Relaxed structures from a DFT study of a Ge dangling bond (backed by two Ge and one O) near the interface of GeO2 on Ge(001)

They can include metastable forms and reference structures, such as a clean host or a free molecule. Learned potentials proposed many of the starting structures, and made any amorphous part.

A reaction's end (FGe124H7O63), relaxed in r2SCAN:
195
Lattice="11.3532 0 0 0 11.3532 0 0.4811 -0.3806 28.5721" pbc="T T T"
O 5.01 4.819 0.108
H 4.354 9.282 0.058
O 5.79 0.562 0.575
O 3.161 2.82 0.822
O 8.578 8.225 0.786
H 11.149 5.42 1.018
Ge 7.211 1.361 1.304
Ge 2.033 7.43 1.273
Ge 9.762 9.468 1.31
Ge 1.969 1.643 1.441
Ge 4.281 4.02 1.512
Ge 10.183 4.351 1.524
Ge 3.864 9.164 1.483
Ge 7.452 7.106 1.654
Ge 0.197 8.389 2.65
Ge 8.602 11.183 2.646
Ge 2.944 5.629 2.741
Ge 3.054 11.172 2.704
Ge 0.18 2.744 2.755
Ge 5.917 2.779 2.827
Ge 5.736 8.349 2.854
Ge 8.743 5.588 3.021
Ge 10.07 1.255 4.085
Ge 1.523 9.871 4.145
Ge 4.491 1.248 4.157
Ge 1.554 4.192 4.19
Ge 7.188 9.854 4.169
Ge 7.261 4.161 4.313
Ge 4.396 6.901 4.273
Ge 10.219 7.039 4.263
Ge 3.022 2.719 5.532
Ge 8.709 2.681 5.598
Ge 2.962 8.415 5.577
Ge 8.679 8.452 5.567
Ge 0.112 11.248 5.587
Ge 5.813 5.538 5.709
Ge 0.204 5.576 5.684
Ge 5.855 11.248 5.659
Ge 1.569 1.326 6.966
Ge 10.105 4.127 7.028
Ge 7.271 7.021 7.009
Ge 4.402 9.814 7.015
Ge 10.068 9.84 7.045
Ge 7.287 1.303 7.059
Ge 4.397 4.096 7.067
Ge 1.609 6.999 7.073
Ge 2.978 -0.098 8.393
Ge 0.182 2.724 8.443
Ge 8.672 5.572 8.402
Ge 0.146 8.403 8.447
Ge 5.84 8.413 8.443
Ge 8.68 -0.105 8.496
Ge 5.848 2.705 8.464
Ge 3.011 5.559 8.484
Ge 4.389 1.292 9.846
Ge 7.269 4.17 9.835
Ge 1.591 9.829 9.829
Ge 10.126 1.313 9.89
Ge 1.578 4.136 9.894
Ge 4.451 6.982 9.886
Ge 10.073 6.967 9.853
Ge 7.238 9.828 9.897
Ge 0.201 -0.136 11.277
Ge 5.771 -0.116 11.286
Ge 3.017 2.716 11.303
Ge 8.701 2.786 11.253
Ge 5.86 5.543 11.292
Ge 11.489 5.56 11.281
Ge 3.015 8.433 11.263
Ge 8.663 8.38 11.286
Ge 7.192 1.398 12.582
Ge 1.58 7.002 12.64
Ge 1.623 1.257 12.718
Ge 4.436 4.147 12.731
Ge 7.243 6.966 12.725
Ge 10.134 9.784 12.669
Ge 10.105 4.156 12.752
Ge 4.381 9.831 12.771
Ge 8.622 -0.063 13.848
Ge 11.559 2.672 14.095
Ge 2.984 5.606 14.066
Ge 5.781 8.356 14.142
Ge 11.581 8.372 14.145
Ge 5.849 2.73 14.173
Ge 8.684 5.603 14.174
Ge 2.993 -0.109 14.273
Ge 10.033 1.212 15.343
Ge 7.315 9.856 15.29
Ge 1.69 4.088 15.467
Ge 7.253 4.197 15.594
Ge 4.259 7.028 15.614
Ge 10.157 6.98 15.611
Ge 4.519 1.255 15.678
Ge 1.554 9.791 15.719
Ge 9.152 8.976 16.591
Ge 10.892 10.776 16.732
Ge 8.913 2.831 16.754
Ge 11.364 5.187 16.823
Ge 5.604 5.478 16.91
Ge 6.051 11.121 16.893
Ge 3.332 3.014 16.966
O 10.257 3.88 17.181
Ge 2.965 8.443 17.267
O 4.512 4.22 17.534
H 6.95 0.623 17.782
H 8.464 5.946 18.136
O 6.213 6.522 18.22
O 8.342 8.884 18.18
O 10.825 0.184 18.346
O 8.435 2.15 18.321
O 2.47 2.52 18.434
F 0.618 5.384 18.441
Ge 4.723 9.74 18.391
H 9.074 5.706 18.488
O 2.11 7.494 18.548
O 3.974 -0.234 19.221
O 10.639 7.591 19.267
O 6.824 3.981 19.588
Ge 9.162 8.47 19.669
O 5.48 8.796 19.701
O 1.106 9.749 19.71
Ge 8.289 3.018 19.822
Ge 6.322 7.267 19.808
Ge 0.937 8.002 19.755
Ge 11.088 10.818 19.913
Ge 2.647 2.985 20.112
O 9.748 3.921 20.107
O 3.92 4.167 20.262
O 7.941 7.528 20.469
O 9.69 9.917 20.508
O 1.245 3.778 20.738
Ge 5.56 4.423 20.741
Ge 4.01 0.226 20.895
O 11.515 0.764 20.962
O 5.671 6.149 21.005
O 2.93 1.567 21.086
O 8.07 1.913 21.152
O 5.648 0.67 21.324
Ge 10.98 3.883 21.345
O 1.21 7.541 21.42
O 3.521 10.221 21.865
Ge 6.602 1.898 22.107
O 10.809 5.424 22.107
O 5.912 3.509 22.19
O 10.633 2.737 22.616
O 5.696 8.414 22.574
Ge 11.231 1.1 22.655
Ge 0.395 6.725 22.749
O 10.078 -0.046 23.234
Ge 4.426 9.498 23.163
O 3.427 2.842 23.623
O 10.437 7.575 23.6
O 1.29 0.99 23.683
O 7.014 1.507 23.739
O 7.699 6.413 23.7
O 1.685 6.262 23.847
Ge 6.109 7.167 23.764
O 4.658 6.139 23.942
H 3.931 3.561 24.025
O 3.219 8.63 24.079
O 5.025 10.825 24.136
Ge 3.167 6.939 24.517
Ge 6.567 0.084 24.64
Ge 2.107 2.244 24.588
Ge 9.236 6.731 24.593
O 7.926 10.334 24.616
Ge 9.526 -0.294 24.882
O 0.998 3.561 24.87
O 10.043 5.257 25.099
O 6.017 8.223 25.175
O 10.472 9.772 25.564
H 9.502 0.968 25.718
O 2.793 1.525 26.028
Ge 11.238 4.316 25.967
O 8.731 7.627 26.025
O 6.42 0.668 26.285
O 3.07 6.706 26.251
Ge 7.088 8.008 26.524
O 1.7 10.185 26.473
O 10.383 3.007 26.777
O 11.799 7.728 26.918
Ge 11.525 9.447 26.889
Ge 2.651 0.152 27.078
O 0.853 5.104 27.206
O 6.388 6.603 27.285
Ge 1.734 6.627 27.411
O 6.906 9.45 27.5
O 4.193 10.77 27.467
Ge 5.934 10.931 27.549
O 8.122 4.35 27.646
Ge 9.361 3.222 28.2
Ge 6.951 5.406 28.437
O 10.81 9.922 28.421
O 1.774 0.643 28.51
O 8.607 1.649 28.508

A reaction's end (FGe124H7O63), relaxed in r2SCAN:
195
Lattice="11.3532 0 0 0 11.3532 0 0.4811 -0.3806 28.5721" pbc="T T T"
O 5.008 4.816 0.101
H 4.35 9.266 0.055
O 5.79 0.566 0.586
O 3.157 2.821 0.815
O 8.568 8.221 0.781
H 11.142 5.425 1.024
Ge 7.213 1.367 1.31
Ge 2.027 7.432 1.282
Ge 9.753 9.466 1.299
Ge 1.963 1.644 1.43
Ge 4.277 4.021 1.507
Ge 10.179 4.353 1.527
Ge 3.86 9.16 1.481
Ge 7.445 7.104 1.655
Ge 0.187 8.391 2.646
Ge 8.6 11.182 2.642
Ge 2.939 5.626 2.74
Ge 3.047 11.172 2.694
Ge 0.175 2.741 2.75
Ge 5.911 2.783 2.826
Ge 5.728 8.346 2.855
Ge 8.736 5.587 3.021
Ge 4.483 1.247 4.149
Ge 10.065 1.253 4.082
Ge 1.516 9.873 4.138
Ge 1.547 4.189 4.187
Ge 7.182 9.853 4.164
Ge 7.254 4.161 4.312
Ge 4.389 6.898 4.273
Ge 10.21 7.04 4.258
Ge 3.015 2.714 5.526
Ge 8.701 2.679 5.595
Ge 2.951 8.414 5.572
Ge 8.67 8.449 5.562
Ge 0.106 11.246 5.583
Ge 5.806 5.535 5.708
Ge 0.193 5.575 5.677
Ge 5.845 11.246 5.652
Ge 1.561 1.324 6.961
Ge 10.093 4.13 7.023
Ge 7.263 7.019 7.004
Ge 4.391 9.813 7.009
Ge 10.061 9.837 7.037
Ge 7.277 1.3 7.052
Ge 4.391 4.087 7.061
Ge 1.598 6.997 7.066
Ge 2.968 -0.101 8.389
Ge 0.171 2.724 8.431
Ge 8.658 5.571 8.404
Ge 5.829 8.408 8.434
Ge 11.488 8.401 8.443
Ge 8.669 -0.11 8.485
Ge 5.84 2.697 8.464
Ge 3.002 5.552 8.468
Ge 4.38 1.285 9.848
Ge 7.253 4.168 9.839
Ge 1.579 9.827 9.826
Ge 10.113 1.314 9.871
Ge 1.57 4.133 9.879
Ge 4.438 6.972 9.868
Ge 10.061 6.968 9.853
Ge 7.227 9.824 9.885
Ge 8.694 2.779 11.244
Ge 3.006 8.417 11.245
Ge 5.761 -0.132 11.282
Ge 11.539 -0.127 11.262
Ge 3.004 2.716 11.296
Ge 5.83 5.538 11.291
Ge 11.487 5.557 11.267
Ge 8.645 8.384 11.285
Ge 7.176 1.394 12.567
Ge 1.573 6.997 12.632
Ge 1.609 1.257 12.708
Ge 4.402 4.146 12.743
Ge 10.111 4.148 12.733
Ge 7.22 6.958 12.713
Ge 10.114 9.807 12.656
Ge 4.375 9.793 12.76
Ge 8.607 -0.043 13.857
Ge 5.83 2.717 14.15
Ge 11.574 2.687 14.102
Ge 2.936 5.594 14.098
Ge 8.68 5.594 14.123
Ge 11.56 8.383 14.104
Ge 2.984 -0.136 14.227
Ge 5.761 8.325 14.166
Ge 10.03 1.245 15.345
Ge 7.306 9.846 15.284
Ge 1.629 4.117 15.546
Ge 7.254 4.191 15.532
Ge 10.158 6.962 15.535
Ge 4.48 1.229 15.625
Ge 4.234 6.982 15.666
Ge 1.522 9.803 15.685
Ge 9.151 8.941 16.557
Ge 10.858 10.778 16.706
Ge 8.899 2.869 16.759
Ge 6.038 -0.214 16.858
Ge 3.353 2.988 16.936
Ge 11.304 5.267 16.888
Ge 5.633 5.405 16.908
Ge 2.96 8.508 17.246
O 10.053 4.085 17.278
O 4.809 3.904 17.415
H 6.922 0.659 17.745
F 2.839 5.43 18.122
O 6.334 6.414 18.207
O 8.369 8.83 18.163
O 10.8 0.208 18.316
O 8.45 2.145 18.323
H 0.381 5.714 18.264
O 2.535 2.448 18.414
Ge 4.742 9.758 18.383
H 2.459 6.275 18.465
O 2.058 7.615 18.647
O 3.997 -0.245 19.25
O 10.667 7.611 19.396
O 6.894 4 19.626
O 5.479 8.735 19.642
Ge 9.152 8.478 19.68
Ge 8.336 3.011 19.828
Ge 6.343 7.218 19.764
O 1.074 9.875 19.806
Ge 0.916 8.147 19.9
Ge 11.009 10.906 19.91
Ge 2.675 2.96 20.076
O 9.786 3.925 20.12
O 3.998 4.067 20.267
O 7.943 7.509 20.463
O 9.633 9.962 20.489
O 1.26 3.84 20.574
Ge 5.613 4.408 20.76
Ge 4.003 0.239 20.917
O 11.382 0.879 20.946
O 5.652 6.143 20.978
O 2.856 1.535 21.075
O 8.107 1.906 21.165
O 5.631 0.729 21.332
Ge 11.044 3.921 21.323
O 1.262 7.663 21.535
O 3.539 10.22 21.88
O 10.898 5.493 22.028
Ge 6.638 1.91 22.123
O 5.979 3.533 22.232
O 5.71 8.41 22.587
Ge 11.213 1.159 22.668
O 10.741 2.837 22.657
Ge 0.43 6.756 22.802
Ge 4.442 9.494 23.177
O 10.035 0.043 23.252
O 3.424 2.825 23.59
O 10.449 7.579 23.631
O 1.28 0.983 23.677
O 7.721 6.418 23.724
O 7.043 1.496 23.751
Ge 6.131 7.175 23.786
O 1.714 6.254 23.885
H 3.946 3.529 23.994
O 4.685 6.143 23.973
O 3.24 8.628 24.104
O 5.043 10.828 24.138
Ge 2.123 2.223 24.581
Ge 9.254 6.729 24.624
Ge 3.196 6.939 24.553
O 7.944 10.331 24.643
Ge 6.582 0.08 24.654
Ge 9.534 -0.277 24.907
O 1.045 3.552 24.914
O 10.083 5.253 25.085
O 6.046 8.241 25.189
O 10.519 9.787 25.528
H 9.505 0.959 25.781
O 2.836 1.482 25.994
Ge 11.259 4.308 25.982
O 8.755 7.628 26.055
O 6.427 0.666 26.296
O 3.09 6.708 26.285
Ge 7.107 8.013 26.546
O 1.725 10.155 26.491
O 10.384 3.006 26.779
O 11.802 7.717 26.9
Ge 11.534 9.437 26.879
Ge 2.667 0.136 27.076
O 0.86 5.104 27.225
O 6.394 6.603 27.283
Ge 1.737 6.629 27.428
O 6.925 9.453 27.522
O 4.206 10.759 27.478
O 8.124 4.354 27.64
Ge 5.945 10.93 27.563
Ge 9.36 3.225 28.202
Ge 6.95 5.403 28.437
O 10.795 9.912 28.399
O 1.775 0.657 28.488
O 8.603 1.654 28.508

A reaction's end (FGe124H7O63), relaxed in r2SCAN:
195
Lattice="11.3532 0 0 0 11.3532 0 0.4811 -0.3806 28.5721" pbc="T T T"
O 5.005 4.813 0.104
H 4.349 9.267 0.056
O 5.787 0.553 0.594
O 3.155 2.815 0.817
O 8.57 8.217 0.784
H 11.143 5.415 1.022
Ge 7.211 1.359 1.309
Ge 2.027 7.425 1.274
Ge 9.755 9.461 1.305
Ge 1.961 1.638 1.431
Ge 4.276 4.014 1.508
Ge 10.177 4.345 1.524
Ge 3.858 9.154 1.481
Ge 7.446 7.097 1.653
Ge 0.189 8.382 2.646
Ge 8.599 11.176 2.644
Ge 0.173 2.735 2.75
Ge 2.937 5.622 2.738
Ge 3.045 11.165 2.695
Ge 5.911 2.776 2.826
Ge 5.729 8.34 2.852
Ge 8.736 5.58 3.02
Ge 4.482 1.241 4.149
Ge 10.065 1.247 4.083
Ge 1.517 9.865 4.14
Ge 1.546 4.183 4.185
Ge 7.181 9.846 4.163
Ge 7.253 4.155 4.312
Ge 4.39 6.893 4.27
Ge 10.211 7.031 4.258
Ge 3.014 2.71 5.526
Ge 8.7 2.672 5.595
Ge 2.954 8.407 5.572
Ge 8.67 8.442 5.562
Ge 0.106 11.239 5.583
Ge 5.805 5.53 5.707
Ge 0.193 5.566 5.676
Ge 5.846 11.239 5.65
Ge 1.562 1.317 6.962
Ge 10.093 4.12 7.024
Ge 7.264 7.012 7.006
Ge 4.395 9.807 7.01
Ge 10.061 9.829 7.037
Ge 7.277 1.291 7.051
Ge 4.387 4.087 7.06
Ge 1.6 6.987 7.062
Ge 2.97 -0.108 8.389
Ge 0.17 2.716 8.434
Ge 8.662 5.565 8.403
Ge 5.83 8.401 8.438
Ge 11.491 8.39 8.437
Ge 5.838 2.695 8.454
Ge 2.997 5.549 8.475
Ge 8.669 11.234 8.486
Ge 4.382 1.286 9.841
Ge 7.25 4.162 9.828
Ge 1.584 9.811 9.818
Ge 10.114 1.302 9.876
Ge 1.563 4.128 9.886
Ge 4.432 6.974 9.876
Ge 10.07 6.959 9.853
Ge 7.232 9.812 9.89
Ge 8.686 2.775 11.236
Ge 5.763 -0.131 11.272
Ge 2.999 2.709 11.293
Ge 5.83 5.533 11.281
Ge 11.484 5.552 11.284
Ge 3.003 8.42 11.265
Ge 8.659 8.369 11.287
Ge 0.19 11.199 11.255
Ge 7.182 1.384 12.564
Ge 1.612 1.231 12.691
Ge 4.397 4.148 12.731
Ge 10.084 4.143 12.736
Ge 7.224 6.946 12.703
Ge 1.573 6.991 12.655
Ge 10.129 9.786 12.669
Ge 4.376 9.824 12.763
Ge 8.625 -0.05 13.85
Ge 11.543 2.641 14.054
Ge 5.812 2.707 14.131
Ge 2.964 5.603 14.113
Ge 5.791 8.353 14.121
Ge 8.637 5.566 14.153
Ge 11.566 8.366 14.151
Ge 2.98 -0.117 14.261
Ge 7.316 9.857 15.271
Ge 10.045 1.21 15.359
Ge 1.616 4.043 15.464
Ge 7.213 4.129 15.563
Ge 10.097 6.952 15.571
Ge 4.301 7.059 15.626
Ge 4.495 1.264 15.662
Ge 1.578 9.785 15.729
H 1.497 6.878 16.187
Ge 9.148 8.963 16.573
Ge 10.901 10.753 16.727
Ge 8.858 2.789 16.782
Ge 11.235 5.132 16.787
Ge 6.076 -0.19 16.852
Ge 5.63 5.464 16.884
H 1.548 6.769 16.927
Ge 3.31 3.03 16.964
O 9.973 4.045 17.307
Ge 3.072 8.527 17.309
O 4.463 4.271 17.518
H 6.995 0.69 17.694
O 6.386 6.445 18.17
O 8.388 8.883 18.184
O 10.811 0.159 18.342
F 0.638 5.399 18.339
O 8.436 2.086 18.359
O 2.478 2.514 18.441
Ge 4.84 9.785 18.416
O 2.266 7.597 18.664
O 10.75 7.645 19.218
O 4.082 -0.207 19.258
O 6.834 3.936 19.584
Ge 6.426 7.225 19.743
Ge 9.238 8.45 19.651
O 5.621 8.778 19.658
Ge 8.309 2.996 19.841
Ge 1.017 8.081 19.8
O 1.15 9.831 19.777
Ge 11.084 10.843 19.928
Ge 2.653 2.979 20.12
O 9.754 3.918 20.122
O 3.948 4.133 20.279
O 8.049 7.437 20.416
O 9.719 9.892 20.527
O 1.256 3.799 20.722
Ge 5.588 4.422 20.735
Ge 4.032 0.245 20.932
O 5.701 6.154 20.94
O 11.435 0.831 20.955
O 2.894 1.544 21.083
O 8.094 1.923 21.201
Ge 10.995 3.91 21.347
O 5.648 0.721 21.393
O 1.23 7.61 21.47
O 3.554 10.217 21.872
O 10.832 5.47 22.071
Ge 6.626 1.94 22.156
O 5.953 3.56 22.216
O 5.716 8.413 22.588
Ge 11.211 1.139 22.664
O 10.665 2.794 22.651
Ge 0.411 6.75 22.765
O 10.05 0.003 23.249
Ge 4.449 9.497 23.18
O 3.431 2.831 23.609
O 10.449 7.583 23.624
O 1.28 0.992 23.676
O 7.713 6.416 23.716
O 7.017 1.543 23.792
Ge 6.124 7.17 23.782
O 1.698 6.262 23.855
H 3.926 3.562 24
O 4.671 6.142 23.951
O 3.237 8.632 24.094
O 5.036 10.83 24.153
Ge 3.179 6.94 24.527
Ge 2.115 2.234 24.582
Ge 9.25 6.733 24.61
O 7.928 10.352 24.639
Ge 6.569 0.103 24.665
Ge 9.528 -0.277 24.901
O 1.028 3.562 24.895
O 10.06 5.254 25.098
O 6.03 8.229 25.189
O 10.488 9.782 25.551
H 9.51 0.97 25.759
O 2.814 1.497 26.006
Ge 11.248 4.311 25.974
O 8.743 7.629 26.043
O 6.415 0.673 26.313
O 3.075 6.704 26.261
Ge 7.099 8.008 26.54
O 1.71 10.164 26.482
O 10.384 3.004 26.777
O 11.796 7.719 26.909
Ge 11.525 9.439 26.884
Ge 2.655 0.141 27.074
O 0.854 5.102 27.219
O 6.391 6.6 27.287
Ge 1.734 6.626 27.414
O 6.913 9.448 27.517
O 4.192 10.76 27.484
O 8.119 4.344 27.641
Ge 5.933 10.925 27.567
Ge 9.358 3.217 28.198
Ge 6.948 5.398 28.436
O 10.802 9.912 28.413
O 1.767 0.651 28.494
O 8.602 1.645 28.509

A reaction's end (FGe124H5O63), relaxed in r2SCAN:
193
Lattice="11.3532 0 0 0 11.3532 0 0.4811 -0.3806 28.5721" pbc="T T T"
O 5.007 4.827 0.117
H 4.353 9.289 0.064
O 5.793 0.56 0.577
O 3.158 2.827 0.828
O 8.577 8.231 0.791
H 11.145 5.426 1.022
Ge 7.21 1.363 1.309
Ge 2.035 7.433 1.278
Ge 9.763 9.473 1.317
Ge 1.967 1.649 1.448
Ge 4.279 4.026 1.519
Ge 10.18 4.357 1.531
Ge 3.863 9.17 1.489
Ge 7.451 7.113 1.658
Ge 2.942 5.635 2.749
Ge 0.197 8.393 2.655
Ge 3.051 11.178 2.711
Ge 8.602 11.189 2.652
Ge 0.178 2.751 2.761
Ge 5.915 2.784 2.831
Ge 5.734 8.356 2.86
Ge 8.741 5.596 3.026
Ge 10.067 1.264 4.091
Ge 4.487 1.256 4.163
Ge 1.549 4.2 4.198
Ge 1.52 9.878 4.15
Ge 7.185 9.862 4.175
Ge 7.256 4.168 4.316
Ge 4.394 6.909 4.279
Ge 10.215 7.047 4.269
Ge 3.019 2.728 5.538
Ge 8.704 2.691 5.604
Ge 2.958 8.424 5.583
Ge 8.675 8.46 5.573
Ge 0.109 11.256 5.592
Ge 5.81 5.546 5.714
Ge 0.198 5.585 5.691
Ge 5.852 11.257 5.665
Ge 1.564 1.335 6.972
Ge 10.096 4.14 7.034
Ge 7.266 7.03 7.014
Ge 4.396 9.824 7.021
Ge 10.064 9.85 7.05
Ge 7.283 1.313 7.064
Ge 4.392 4.106 7.072
Ge 1.605 7.01 7.079
Ge 2.973 -0.088 8.399
Ge 0.173 2.736 8.443
Ge 8.664 5.587 8.414
Ge 5.834 8.421 8.447
Ge 8.674 -0.095 8.501
Ge 5.844 2.717 8.469
Ge 3.007 5.57 8.49
Ge 0.141 8.415 8.453
Ge 7.256 4.186 9.846
Ge 1.584 9.841 9.837
Ge 4.386 1.304 9.85
Ge 10.118 1.329 9.893
Ge 1.567 4.149 9.894
Ge 4.444 6.995 9.894
Ge 10.068 6.985 9.864
Ge 7.232 9.836 9.899
Ge 0.193 -0.119 11.279
Ge 5.768 -0.109 11.287
Ge 3.005 2.729 11.298
Ge 8.693 2.803 11.257
Ge 5.846 5.558 11.308
Ge 11.485 5.575 11.287
Ge 3.008 8.444 11.272
Ge 8.657 8.398 11.299
Ge 7.184 1.41 12.579
Ge 1.621 1.269 12.717
Ge 4.401 4.163 12.736
Ge 1.571 7.016 12.652
Ge 7.242 6.976 12.737
Ge 10.122 9.816 12.679
Ge 10.095 4.178 12.757
Ge 4.377 9.844 12.776
Ge 8.624 -0.019 13.872
Ge 5.814 2.73 14.146
Ge 11.56 2.694 14.085
Ge 2.956 5.617 14.099
Ge 5.781 8.374 14.146
Ge 11.569 8.399 14.142
Ge 8.678 5.612 14.195
Ge 2.985 -0.097 14.275
Ge 7.305 9.888 15.293
Ge 10.058 1.253 15.367
Ge 1.643 4.1 15.507
Ge 7.218 4.172 15.558
Ge 4.27 7.038 15.621
Ge 10.154 7.018 15.619
Ge 4.501 1.275 15.679
Ge 1.548 9.802 15.717
Ge 9.14 9.009 16.592
Ge 10.895 10.794 16.742
Ge 8.886 2.86 16.755
Ge 6.031 -0.213 16.896
Ge 11.316 5.226 16.866
Ge 5.624 5.472 16.895
Ge 3.321 3.036 16.979
O 9.978 4.158 17.23
Ge 2.96 8.442 17.253
O 4.496 4.251 17.54
H 6.921 0.638 17.796
O 6.38 6.441 18.186
O 8.346 8.92 18.188
O 8.465 2.124 18.314
O 10.847 0.179 18.368
O 2.477 2.513 18.448
Ge 4.721 9.727 18.38
F 0.626 5.331 18.472
O 2.102 7.454 18.504
O 3.985 -0.257 19.235
O 10.638 7.566 19.204
O 6.838 3.934 19.575
O 5.493 8.736 19.646
Ge 0.934 7.958 19.719
Ge 9.181 8.455 19.652
O 1.125 9.704 19.679
Ge 8.312 2.991 19.816
Ge 6.365 7.224 19.758
Ge 11.122 10.785 19.919
Ge 2.66 2.971 20.128
O 9.769 3.891 20.11
O 3.937 4.147 20.269
O 7.973 7.491 20.442
O 9.733 9.874 20.523
Ge 5.583 4.398 20.728
O 1.262 3.76 20.767
Ge 4.026 0.209 20.906
O 11.568 0.714 20.98
O 5.691 6.127 20.961
O 2.95 1.553 21.099
O 8.09 1.882 21.145
O 5.666 0.649 21.331
Ge 10.989 3.856 21.357
O 1.191 7.5 21.388
O 3.532 10.205 21.871
Ge 6.625 1.881 22.103
O 10.805 5.389 22.133
O 5.938 3.494 22.183
O 10.641 2.697 22.616
O 5.702 8.4 22.573
Ge 11.255 1.068 22.664
Ge 0.394 6.704 22.741
O 10.1 -0.079 23.238
Ge 4.437 9.485 23.17
O 3.432 2.847 23.63
O 10.442 7.562 23.594
O 1.308 0.978 23.703
O 7.032 1.495 23.738
O 7.704 6.403 23.699
O 1.693 6.256 23.833
Ge 6.115 7.157 23.764
O 4.663 6.128 23.939
H 3.931 3.571 24.027
O 3.227 8.62 24.087
O 5.036 10.816 24.139
Ge 3.171 6.928 24.514
Ge 6.578 0.078 24.642
Ge 2.115 2.245 24.597
Ge 9.241 6.724 24.593
O 7.934 10.324 24.621
Ge 9.537 -0.308 24.884
O 0.997 3.556 24.874
O 10.045 5.253 25.109
O 6.02 8.215 25.173
O 10.472 9.757 25.577
H 9.515 0.961 25.71
O 2.802 1.535 26.041
Ge 11.241 4.311 25.974
O 8.733 7.621 26.023
O 3.072 6.689 26.247
O 6.428 0.666 26.285
Ge 7.091 8.005 26.523
O 1.701 10.195 26.473
O 10.383 3.005 26.786
O 0.458 7.728 26.926
Ge 11.534 9.446 26.898
Ge 2.656 0.157 27.084
O 0.856 5.101 27.213
O 6.389 6.604 27.288
Ge 1.742 6.621 27.414
O 6.906 9.447 27.498
O 4.197 10.771 27.468
Ge 5.938 10.931 27.55
O 8.119 4.35 27.653
Ge 9.36 3.224 28.207
Ge 6.951 5.41 28.442
O 10.82 9.923 28.429
O 1.777 0.644 28.517
O 8.607 1.651 28.515
